Relaxed point defects in Sc2O3 (R-3c)

Each is one defect in a periodic cell, named by the atoms that it adds and removes. Nearby atoms may have rearranged, and its site needn't be the most stable one. Unless it was free, the lattice is the bulk crystal's, which may come from another functional.

One interstitial H atom (HO48Sc32, charge +1), loosely relaxed in r2SCAN:
81
Lattice="-5.3327 -9.2364 0 -10.6653 0 0 -5.3327 -3.0788 -9.4811" pbc="T T T"
Sc -10.67 -9.22 -9.16
Sc -13.301 -4.608 -9.19
Sc -8.023 -4.625 -9.179
Sc -15.994 -9.224 -9.15
O -14.934 -10.758 -8.28
O -9.601 -10.773 -8.303
O -17.874 -9.376 -8.297
O -12.538 -9.391 -8.286
O -15.206 -7.51 -8.283
O -9.859 -7.526 -8.3
O -12.253 -6.15 -8.301
O -6.903 -6.114 -8.278
O -9.874 -4.773 -8.297
O -12.527 -2.904 -8.307
O -7.278 -2.905 -8.315
O -15.114 -4.702 -8.181
Sc -5.475 -3.004 -7.512
Sc -13.329 -7.675 -7.435
Sc -7.994 -7.657 -7.431
Sc -10.665 -3.083 -7.429
Sc -18.624 -10.707 -6.848
Sc -13.376 -10.741 -6.78
Sc -10.665 -6.161 -6.795
Sc -15.99 -6.142 -6.756
H -14.323 -3.909 -6.813
O -14.316 -3.236 -6.071
O -11.433 -10.947 -5.96
O -16.806 -10.93 -5.924
O -14.141 -9.059 -5.919
O -8.786 -9.075 -5.936
O -17.073 -7.683 -5.922
O -11.741 -7.696 -5.926
O -14.113 -6.307 -5.901
O -8.795 -6.315 -5.927
O -11.443 -4.467 -5.908
O -6.136 -4.427 -5.932
O -9.073 -3.063 -5.917
Sc -16.013 -9.225 -5.056
Sc -10.653 -9.237 -5.077
Sc -8.015 -4.618 -5.066
Sc -13.23 -4.716 -4.937
Sc -13.335 -7.739 -4.411
Sc -7.998 -7.691 -4.412
Sc -10.651 -3.064 -4.413
Sc -5.369 -3.112 -4.414
O -12.244 -9.265 -3.574
O -6.925 -9.234 -3.555
O -15.203 -7.853 -3.552
O -9.868 -7.859 -3.559
O -7.201 -5.99 -3.557
O -9.588 -4.611 -3.551
O -7.194 -3.234 -3.555
O -9.867 -1.369 -3.558
O -4.503 -1.41 -3.618
O -12.534 -6.037 -3.507
O -4.249 -4.609 -3.548
O -12.526 -3.25 -3.545
Sc -10.646 -6.16 -2.677
Sc -5.33 -6.155 -2.689
Sc -8.005 -1.537 -2.694
Sc -2.662 -1.538 -2.701
Sc -10.665 -9.235 -2.063
Sc -16 -9.23 -2.047
Sc -13.334 -4.61 -1.995
Sc -7.998 -4.609 -2.045
O -14.121 -9.39 -1.196
O -8.797 -9.393 -1.207
O -11.448 -7.539 -1.184
O -6.134 -7.536 -1.177
O -14.407 -6.151 -1.178
O -9.077 -6.14 -1.178
O -11.455 -4.755 -1.165
O -6.13 -4.773 -1.186
O -8.798 -2.907 -1.175
O -3.462 -2.909 -1.181
O -11.726 -1.525 -1.163
O -6.396 -1.541 -1.201
Sc -13.328 -7.696 -0.345
Sc -8.011 -7.685 -0.335
Sc -10.662 -3.07 -0.303
Sc -5.337 -3.078 -0.324

One interstitial H atom (HO114Sc76, charge -1), relaxed in r2SCAN:
191
Lattice="0 0 -14.2216 7.999 10.7758 4.7405 13.3316 -1.5394 -4.7405" pbc="T T T"
O 14.404 -0.003 -17.777
Sc 10.663 0.009 -16.272
O 12.207 2.952 -15.461
O 15.337 4.477 -15.459
O 7.194 -0.162 -15.407
O 12.532 -0.176 -15.404
O 9.823 1.688 -15.426
O 15.201 1.7 -15.41
Sc 7.983 1.537 -14.546
Sc 13.339 1.517 -14.524
Sc 16.013 6.174 -14.523
H 13.332 4.617 -14.221
Sc 10.651 3.062 -13.921
Sc 16.021 3.073 -13.919
Sc 18.68 7.701 -13.899
O 14.116 0.112 -13.02
O 3.464 0.156 -13.037
O 8.799 0.161 -13.035
O 6.395 1.537 -13.034
O 11.74 1.541 -13.035
O 14.213 2.809 -12.983
O 3.468 2.911 -13.042
O 8.781 2.915 -13.042
O 11.327 4.759 -12.984
O 16.793 4.777 -13.033
O 14.456 6.284 -12.983
O 16.84 7.55 -13.019
O 19.469 9.399 -13.038
Sc 13.332 4.617 -12.358
Sc 5.33 -0.006 -12.17
Sc 10.672 0.003 -12.171
Sc 8.005 4.625 -12.171
Sc 16 9.228 -12.172
Sc 2.668 1.545 -11.533
Sc 8 1.538 -11.535
Sc 13.337 1.549 -11.513
Sc 10.673 6.149 -11.514
Sc 5.327 6.152 -11.53
Sc 15.987 6.157 -11.513
O 1.594 0.002 -10.67
O 6.928 -0.001 -10.667
O 12.253 -0.007 -10.66
O 4.535 1.373 -10.666
O 9.866 1.379 -10.666
O 7.21 3.233 -10.666
O 12.514 3.241 -10.7
O 4.294 4.585 -10.682
O 14.934 4.598 -10.699
O 7.195 5.999 -10.659
O 12.549 6.016 -10.7
O 17.878 5.997 -10.663
O 9.865 7.865 -10.661
O 12.26 9.241 -10.666
O 17.596 9.244 -10.661
O 15.204 1.363 -10.645
O 9.578 4.624 -10.646
O 15.213 7.868 -10.646
Sc 13.333 -1.536 -9.803
Sc 5.345 3.066 -9.803
Sc 10.668 3.083 -9.813
Sc 15.995 3.078 -9.813
Sc 8.002 7.694 -9.804
Sc 13.335 7.694 -9.812
Sc 18.661 7.697 -9.807
Sc 5.331 -0.004 -9.158
Sc 10.667 0.001 -9.159
Sc 8 4.616 -9.156
Sc 13.333 4.619 -9.239
Sc 10.666 9.236 -9.162
Sc 15.998 9.239 -9.156
O 3.459 -0.153 -8.303
O 8.8 -0.158 -8.294
O 14.127 -0.15 -8.294
O 6.138 1.689 -8.293
O 11.468 1.699 -8.297
O 3.752 3.065 -8.301
O 9.072 3.079 -8.291
O 14.398 3.085 -8.311
O 6.13 4.458 -8.293
O 11.472 4.462 -8.312
O 16.792 4.465 -8.298
O 8.804 6.313 -8.297
O 14.127 6.308 -8.311
O 6.41 7.692 -8.298
O 11.735 7.693 -8.298
O 17.064 7.692 -8.297
O 8.798 9.077 -8.296
O 14.13 9.077 -8.291
O 19.455 9.076 -8.299
Sc 2.657 1.54 -7.431
Sc 8.007 1.539 -7.428
Sc 13.334 1.553 -7.424
Sc 10.676 6.149 -7.427
Sc 5.329 6.159 -7.432
Sc 15.986 6.155 -7.425
Sc 8.001 10.774 -7.43
Sc 13.335 -1.533 -6.792
Sc 5.335 3.077 -6.793
Sc 10.677 3.083 -6.796
Sc 15.988 3.089 -6.795
Sc 8.003 7.69 -6.795
Sc 13.33 7.685 -6.796
Sc 18.656 7.699 -6.794
O 1.873 0.152 -5.918
O 7.207 0.161 -5.924
O 12.533 0.16 -5.93
O 4.26 1.547 -5.924
O 9.599 1.545 -5.925
O 14.929 1.546 -5.922
O 7.203 2.92 -5.926
O 12.536 2.93 -5.909
O 4.539 4.774 -5.927
O 9.87 4.773 -5.925
O 15.192 4.776 -5.909
O 6.929 6.155 -5.928
O 12.266 6.153 -5.909
O 17.591 6.159 -5.93
O 9.869 7.538 -5.932
O 15.195 7.54 -5.923
O 7.199 9.384 -5.931
O 12.536 9.388 -5.927
O 17.864 9.395 -5.926
Sc 5.336 0.014 -5.061
Sc 10.666 0 -5.065
Sc 7.999 4.617 -5.062
Sc 10.664 9.236 -5.069
Sc 15.998 9.237 -5.06
Sc 13.331 4.619 -4.982
Sc 2.666 1.541 -4.413
Sc 8.001 1.54 -4.417
Sc 13.329 1.544 -4.409
Sc 5.331 6.159 -4.421
Sc 10.668 6.158 -4.409
Sc 15.995 6.155 -4.408
Sc 7.994 10.759 -4.42
O 3.737 -0.001 -3.551
O 9.067 -0.006 -3.562
O 6.131 1.392 -3.552
O 11.45 1.37 -3.576
O 8.784 3.24 -3.561
O 6.401 4.621 -3.555
O 17.086 4.614 -3.575
O 8.79 6.002 -3.556
O 6.128 7.856 -3.556
O 11.458 7.872 -3.576
O 16.798 7.858 -3.554
O 9.07 9.226 -3.558
O 14.41 9.244 -3.559
O 19.736 9.238 -3.553
O 3.462 3.238 -3.55
O 14.116 3.221 -3.521
O 11.729 4.638 -3.522
O 14.15 5.996 -3.521
Sc 5.327 3.086 -2.687
Sc 10.675 3.08 -2.709
Sc 15.992 3.089 -2.707
Sc 7.995 7.698 -2.688
Sc 13.325 7.687 -2.707
Sc 18.664 7.7 -2.686
Sc 5.331 0.002 -2.052
Sc 8.001 4.617 -2.051
Sc 10.672 9.233 -2.05
Sc 15.992 9.234 -2.049
Sc 13.332 4.618 -1.863
O 1.87 -0.154 -1.185
O 4.534 1.699 -1.185
O 6.921 3.084 -1.185
O 4.528 4.464 -1.185
O 9.869 4.459 -1.189
O 7.201 6.317 -1.188
O 17.883 6.322 -1.18
O 12.451 6.424 -1.238
O 9.579 7.708 -1.181
O 14.923 7.695 -1.187
O 7.193 9.087 -1.188
O 12.545 9.121 -1.201
O 17.865 9.077 -1.186
Sc 2.667 1.541 -0.319
Sc 5.332 6.161 -0.325
Sc 10.642 6.162 -0.303
Sc 5.331 3.083 0.323
Sc 7.988 7.71 0.323
Sc 13.323 7.717 0.303
O 6.137 4.778 1.178
O 9.039 6.191 1.202
O 6.122 7.544 1.185
O 11.462 7.536 1.188
O 8.797 9.403 1.185
O 14.13 9.411 1.182
Sc 10.664 9.231 2.051
O 6.938 9.24 3.553

One interstitial H atom (HO114Sc76, atomic moments summing to 0.7 μB), relaxed in r2SCAN:
191
Lattice="0 0 -14.2216 7.999 10.7758 4.7405 13.3316 -1.5394 -4.7405" pbc="T T T"
O 14.404 0.002 -17.778
Sc 10.666 0.003 -16.273
O 7.202 -0.159 -15.409
O 12.536 -0.16 -15.406
O 9.86 1.697 -15.41
O 15.199 1.702 -15.411
O 12.251 3.05 -15.434
O 15.23 4.467 -15.432
Sc 7.995 1.539 -14.546
Sc 13.334 1.533 -14.541
Sc 16.001 6.162 -14.539
H 13.337 4.617 -14.222
Sc 10.662 3.074 -13.906
Sc 16.005 3.076 -13.906
Sc 18.668 7.698 -13.9
O 3.463 0.158 -13.038
O 8.799 0.161 -13.038
O 14.126 0.15 -13.036
O 6.406 1.54 -13.037
O 11.742 1.543 -13.035
O 3.467 2.918 -13.039
O 8.796 2.919 -13.04
O 14.151 2.897 -13.011
O 11.435 4.769 -13.011
O 16.79 4.776 -13.035
O 14.412 6.186 -13.01
O 16.803 7.54 -13.035
O 19.462 9.396 -13.037
Sc 0.001 0.001 -12.175
Sc 5.333 0.001 -12.175
Sc 10.668 0.001 -12.173
Sc 8.002 4.619 -12.173
Sc 15.997 9.234 -12.174
Sc 13.333 4.617 -12.147
Sc 2.668 1.541 -11.533
Sc 8.002 1.539 -11.531
Sc 13.335 1.533 -11.521
Sc 5.331 6.157 -11.529
Sc 10.661 6.158 -11.521
Sc 16.003 6.162 -11.523
O 1.594 0.003 -10.668
O 6.927 0.001 -10.668
O 12.258 -0.004 -10.663
O 4.536 1.38 -10.668
O 9.871 1.38 -10.665
O 15.203 1.376 -10.659
O 7.205 3.237 -10.668
O 12.539 3.234 -10.655
O 4.266 4.611 -10.669
O 9.591 4.618 -10.66
O 14.929 4.623 -10.655
O 7.2 5.998 -10.666
O 12.532 5.998 -10.655
O 17.873 5.999 -10.666
O 9.866 7.858 -10.664
O 15.204 7.859 -10.66
O 12.26 9.236 -10.666
O 17.593 9.24 -10.668
Sc 5.338 3.075 -9.806
Sc 10.665 3.079 -9.801
Sc 16 3.076 -9.801
Sc 7.998 7.696 -9.802
Sc 13.335 7.699 -9.802
Sc 18.666 7.699 -9.807
Sc 5.331 0 -9.16
Sc 10.666 -0.002 -9.156
Sc 7.999 4.617 -9.159
Sc 10.665 9.237 -9.16
Sc 16 9.239 -9.159
Sc 13.333 4.619 -9.146
O 3.461 -0.158 -8.297
O 8.797 -0.16 -8.294
O 14.128 -0.16 -8.294
O 6.13 1.696 -8.296
O 11.462 1.697 -8.294
O 3.741 3.076 -8.3
O 9.071 3.078 -8.295
O 14.406 3.078 -8.292
O 6.129 4.458 -8.297
O 11.462 4.458 -8.292
O 16.797 4.459 -8.295
O 8.795 6.316 -8.297
O 14.129 6.319 -8.293
O 6.404 7.696 -8.297
O 11.738 7.699 -8.296
O 17.072 7.699 -8.298
O 8.797 9.078 -8.296
O 14.131 9.079 -8.295
O 19.461 9.078 -8.298
Sc 2.665 1.54 -7.432
Sc 7.999 1.538 -7.433
Sc 13.332 1.538 -7.431
Sc 5.332 6.157 -7.435
Sc 10.665 6.159 -7.435
Sc 16 6.16 -7.434
Sc 5.332 3.077 -6.79
Sc 10.663 3.078 -6.787
Sc 15.999 3.079 -6.786
Sc 7.997 7.696 -6.792
Sc 13.332 7.7 -6.788
Sc 18.664 7.7 -6.789
O 1.87 0.157 -5.924
O 7.2 0.158 -5.926
O 12.533 0.158 -5.927
O 4.259 1.54 -5.925
O 9.592 1.538 -5.926
O 14.926 1.539 -5.925
O 7.201 2.919 -5.927
O 12.534 2.92 -5.928
O 4.535 4.777 -5.927
O 9.866 4.778 -5.928
O 15.202 4.78 -5.928
O 6.926 6.156 -5.928
O 12.258 6.16 -5.928
O 17.593 6.161 -5.926
O 9.867 7.539 -5.929
O 15.203 7.54 -5.926
O 7.202 9.394 -5.929
O 12.534 9.397 -5.928
O 17.867 9.397 -5.925
Sc 0.001 -0.001 -5.061
Sc 5.332 0.003 -5.062
Sc 10.664 -0.001 -5.063
Sc 7.997 4.617 -5.065
Sc 13.332 4.619 -5.074
Sc 10.665 9.238 -5.067
Sc 15.999 9.239 -5.063
Sc 2.666 1.538 -4.415
Sc 7.997 1.538 -4.419
Sc 13.33 1.538 -4.421
Sc 5.333 6.159 -4.419
Sc 10.662 6.16 -4.422
Sc 15.999 6.158 -4.419
Sc 7.999 10.771 -4.42
O 3.738 -0.002 -3.554
O 9.069 -0.002 -3.557
O 6.129 1.381 -3.555
O 11.46 1.379 -3.563
O 3.463 3.237 -3.553
O 8.79 3.237 -3.558
O 14.133 3.238 -3.566
O 6.404 4.619 -3.556
O 11.735 4.614 -3.566
O 17.073 4.619 -3.561
O 8.794 5.999 -3.557
O 14.125 6.003 -3.565
O 6.129 7.858 -3.557
O 11.458 7.859 -3.563
O 16.793 7.856 -3.554
O 9.071 9.234 -3.557
O 14.405 9.24 -3.557
O 19.737 9.234 -3.553
Sc 5.333 3.08 -2.692
Sc 10.66 3.074 -2.702
Sc 16.004 3.079 -2.701
Sc 7.998 7.697 -2.692
Sc 13.326 7.703 -2.701
Sc 18.663 7.697 -2.689
Sc 13.331 4.618 -2.074
Sc 0.001 -0.001 -2.046
Sc 5.332 0 -2.049
Sc 7.998 4.619 -2.049
Sc 10.665 9.234 -2.049
Sc 15.996 9.236 -2.047
O 1.871 -0.157 -1.185
O 4.536 1.699 -1.186
O 6.926 3.08 -1.186
O 4.537 4.46 -1.185
O 9.872 4.459 -1.188
O 7.202 6.317 -1.185
O 12.512 6.337 -1.211
O 17.867 6.317 -1.182
O 9.59 7.697 -1.182
O 14.921 7.693 -1.187
O 7.201 9.079 -1.185
O 12.535 9.084 -1.186
O 17.865 9.077 -1.184
Sc 2.668 1.54 -0.321
Sc 5.333 6.159 -0.323
Sc 10.658 6.159 -0.317
Sc 5.335 3.08 0.322
Sc 7.995 7.7 0.325
Sc 13.329 7.702 0.318
O 6.132 4.778 1.184
O 9.066 6.164 1.188
O 6.128 7.539 1.187
O 11.464 7.534 1.188
O 8.796 9.396 1.187
O 14.127 9.396 1.183
Sc 10.665 9.235 2.051
O 6.928 9.236 3.555

One interstitial Ag atom (AgO48Sc32, charge -1), loosely relaxed in r2SCAN:
81
Lattice="-5.3327 -9.2364 0 -10.6653 0 0 -5.3327 -3.0788 -9.4811" pbc="T T T"
Sc -16.007 -9.228 -9.2
Sc -13.325 -4.619 -9.166
Sc -10.682 -9.267 -9.012
Sc -7.864 -4.597 -8.92
O -17.601 -6.523 -8.623
O -12.471 -11.912 -8.386
O -15.112 -7.542 -8.434
O -15.212 -4.783 -8.359
O -14.943 -10.744 -8.304
O -17.858 -9.435 -8.272
O -12.553 -9.314 -8.258
O -12.243 -6.104 -8.264
O -12.545 -2.94 -8.269
O -9.611 -10.817 -8.215
O -9.904 -7.532 -8.235
O -9.838 -4.756 -8.216
Sc -8.046 -7.76 -7.422
Sc -13.332 -7.632 -7.414
Sc -10.666 -3.042 -7.417
Sc -5.418 -3.17 -7.303
Sc -16.123 -6.24 -7.172
O -6.993 -4.648 -7.018
Sc -13.325 -10.721 -6.817
Sc -18.689 -10.804 -6.748
Sc -10.682 -6.124 -6.734
O -17.086 -7.735 -5.976
O -16.805 -10.914 -5.897
O -14.148 -9.053 -5.913
O -8.813 -9.107 -5.903
O -11.718 -7.704 -5.902
O -8.846 -6.37 -5.859
O -14.072 -6.336 -5.939
O -11.503 -4.428 -5.879
O -9.108 -2.981 -5.93
O -11.498 -11.003 -5.831
O -14.405 -3.012 -5.803
Sc -8.014 -4.559 -5.219
Sc -16.007 -9.223 -5.046
Sc -10.67 -9.215 -5.034
Sc -13.386 -4.617 -4.993
Ag -5.554 -5.459 -4.906
Sc -13.335 -7.688 -4.414
Sc -8.009 -7.699 -4.392
Sc -10.688 -3.059 -4.404
Sc -5.274 -2.94 -4.212
O -9.583 -4.607 -3.603
O -12.247 -9.235 -3.548
O -6.904 -9.216 -3.513
O -9.875 -7.85 -3.549
O -15.19 -7.807 -3.506
O -12.571 -5.991 -3.534
O -12.49 -3.19 -3.455
O -7.198 -3.235 -3.549
O -9.864 -1.361 -3.524
O -4.466 -1.265 -3.483
O -7.205 -6.111 -3.381
O -4.18 -4.471 -3.29
Sc -10.66 -6.132 -2.744
Sc -7.988 -1.531 -2.695
Sc -2.632 -1.496 -2.558
Sc -5.265 -6.152 -2.433
Sc -7.977 -4.631 -2.087
Sc -15.966 -9.209 -2.026
Sc -10.648 -9.199 -1.997
Sc -13.299 -4.555 -1.929
O -11.375 -4.798 -1.285
O -14.099 -9.384 -1.181
O -11.493 -7.52 -1.177
O -9.087 -6.148 -1.219
O -8.745 -2.903 -1.222
O -6.372 -1.536 -1.181
O -8.8 -9.359 -1.121
O -6.061 -7.523 -1.108
O -6.141 -4.757 -1.102
O -3.446 -2.86 -1.104
O -11.706 -1.475 -1.123
O -14.368 -6.113 -1.043
Sc -10.627 -3.09 -0.514
Sc -13.334 -7.704 -0.257
Sc -7.999 -7.664 -0.345
Sc -5.289 -3.051 -0.261

One interstitial Ag atom (AgO48Sc32, charge -3), loosely relaxed in r2SCAN:
81
Lattice="-5.3327 -9.2364 0 -10.6653 0 0 -5.3327 -3.0788 -9.4811" pbc="T T T"
Sc -16.009 -9.228 -9.192
Sc -13.347 -4.614 -9.168
Sc -10.697 -9.278 -9.041
Sc -7.889 -4.601 -8.932
O -7.021 -6.526 -8.665
O -12.482 -11.923 -8.374
O -15.133 -7.547 -8.416
O -15.207 -4.783 -8.357
O -14.951 -10.748 -8.294
O -17.856 -9.438 -8.278
O -12.259 -6.112 -8.272
O -12.535 -2.94 -8.271
O -9.61 -10.826 -8.233
O -12.56 -9.316 -8.247
O -9.931 -7.539 -8.243
O -9.857 -4.763 -8.229
Sc -8.061 -7.779 -7.426
Sc -13.355 -7.628 -7.405
Sc -10.662 -3.047 -7.401
Sc -5.408 -3.196 -7.286
Sc -16.214 -6.233 -7.189
O -7.025 -4.664 -7.024
Sc -18.693 -10.806 -6.766
Sc -13.318 -10.734 -6.808
Sc -10.675 -6.133 -6.748
O -17.116 -7.779 -5.984
O -16.799 -10.934 -5.898
O -14.145 -9.053 -5.914
O -8.837 -9.125 -5.903
O -11.719 -7.695 -5.897
O -8.847 -6.382 -5.874
O -14.025 -6.32 -5.926
O -11.477 -4.434 -5.88
O -9.08 -3.01 -5.917
O -11.498 -10.991 -5.838
O -14.373 -2.981 -5.756
Sc -7.915 -4.61 -5.186
Sc -16.008 -9.22 -5.044
Sc -10.677 -9.217 -5.029
Sc -13.322 -4.573 -4.966
Ag -5.327 -5.422 -4.95
Sc -13.333 -7.675 -4.414
Sc -8.009 -7.708 -4.413
Sc -10.628 -3.061 -4.409
Sc -5.272 -2.923 -4.208
O -9.577 -4.618 -3.592
O -7.19 -3.23 -3.555
O -12.243 -9.228 -3.549
O -6.905 -9.224 -3.518
O -15.198 -7.814 -3.541
O -9.872 -7.843 -3.543
O -12.571 -5.977 -3.506
O -9.85 -1.375 -3.523
O -4.46 -1.246 -3.479
O -7.257 -6.088 -3.428
O -12.449 -3.199 -3.446
O -4.177 -4.436 -3.256
Sc -10.658 -6.137 -2.728
Sc -7.982 -1.529 -2.678
Sc -2.627 -1.506 -2.559
Sc -5.311 -6.135 -2.458
Sc -7.992 -4.625 -2.097
Sc -15.967 -9.193 -2.047
Sc -10.642 -9.193 -2.001
Sc -13.288 -4.553 -1.9
O -11.372 -4.811 -1.259
O -14.103 -9.375 -1.187
O -11.491 -7.519 -1.176
O -9.085 -6.149 -1.204
O -8.75 -2.904 -1.232
O -6.373 -1.527 -1.184
O -8.802 -9.361 -1.117
O -6.101 -7.526 -1.119
O -14.38 -6.121 -1.063
O -6.163 -4.744 -1.11
O -3.471 -2.839 -1.116
O -11.716 -1.458 -1.115
Sc -10.626 -3.068 -0.473
Sc -13.34 -7.702 -0.256
Sc -8.005 -7.667 -0.327
Sc -5.31 -3.052 -0.267

One interstitial Ag atom (AgO48Sc32, charge -2, atomic moments summing to 0.8 μB), loosely relaxed in r2SCAN:
81
Lattice="-5.3327 -9.2364 0 -10.6653 0 0 -5.3327 -3.0788 -9.4811" pbc="T T T"
Sc -16.009 -9.227 -9.19
Sc -13.339 -4.615 -9.158
Sc -10.695 -9.276 -9.043
Sc -7.886 -4.599 -8.93
O -17.676 -6.527 -8.653
O -12.475 -11.913 -8.38
O -15.132 -7.546 -8.416
O -15.211 -4.785 -8.361
O -14.946 -10.749 -8.294
O -17.86 -9.44 -8.279
O -12.255 -6.109 -8.268
O -12.534 -2.939 -8.268
O -9.609 -10.82 -8.228
O -12.557 -9.314 -8.249
O -9.926 -7.541 -8.248
O -9.855 -4.762 -8.229
Sc -8.065 -7.78 -7.427
Sc -13.35 -7.629 -7.407
Sc -10.657 -3.048 -7.404
Sc -5.408 -3.189 -7.3
Sc -16.212 -6.24 -7.187
O -7.018 -4.658 -7.026
Sc -18.689 -10.811 -6.758
Sc -13.323 -10.734 -6.807
Sc -10.673 -6.133 -6.747
O -17.118 -7.775 -5.983
O -16.796 -10.928 -5.897
O -14.143 -9.051 -5.909
O -8.836 -9.124 -5.908
O -11.718 -7.698 -5.898
O -8.846 -6.383 -5.87
O -14.025 -6.317 -5.918
O -11.471 -4.432 -5.879
O -9.08 -3.009 -5.915
O -11.495 -10.998 -5.831
O -14.374 -2.998 -5.769
Sc -7.917 -4.608 -5.191
Sc -16.011 -9.217 -5.05
Sc -10.675 -9.21 -5.036
Ag -5.323 -5.411 -4.954
Sc -13.31 -4.572 -4.969
Sc -13.338 -7.677 -4.408
Sc -8.008 -7.704 -4.404
Sc -10.628 -3.058 -4.404
Sc -5.282 -2.926 -4.208
O -9.579 -4.615 -3.589
O -12.246 -9.233 -3.549
O -6.904 -9.223 -3.516
O -15.198 -7.817 -3.525
O -9.88 -7.846 -3.547
O -12.574 -5.98 -3.51
O -12.456 -3.201 -3.45
O -7.198 -3.225 -3.545
O -9.856 -1.361 -3.524
O -4.463 -1.254 -3.482
O -7.257 -6.085 -3.426
O -4.181 -4.428 -3.253
Sc -10.658 -6.134 -2.728
Sc -7.987 -1.523 -2.684
Sc -2.628 -1.505 -2.562
Sc -5.315 -6.133 -2.47
Sc -7.994 -4.629 -2.09
Sc -15.971 -9.195 -2.035
Sc -10.643 -9.196 -1.999
Sc -13.298 -4.562 -1.899
O -11.375 -4.806 -1.265
O -14.105 -9.381 -1.181
O -11.492 -7.523 -1.176
O -9.09 -6.148 -1.204
O -8.75 -2.899 -1.229
O -6.375 -1.53 -1.184
O -8.802 -9.361 -1.119
O -6.095 -7.521 -1.127
O -14.382 -6.126 -1.067
O -6.164 -4.752 -1.108
O -3.463 -2.846 -1.114
O -11.715 -1.466 -1.122
Sc -10.629 -3.076 -0.478
Sc -13.342 -7.702 -0.258
Sc -8.007 -7.666 -0.334
Sc -5.306 -3.055 -0.268
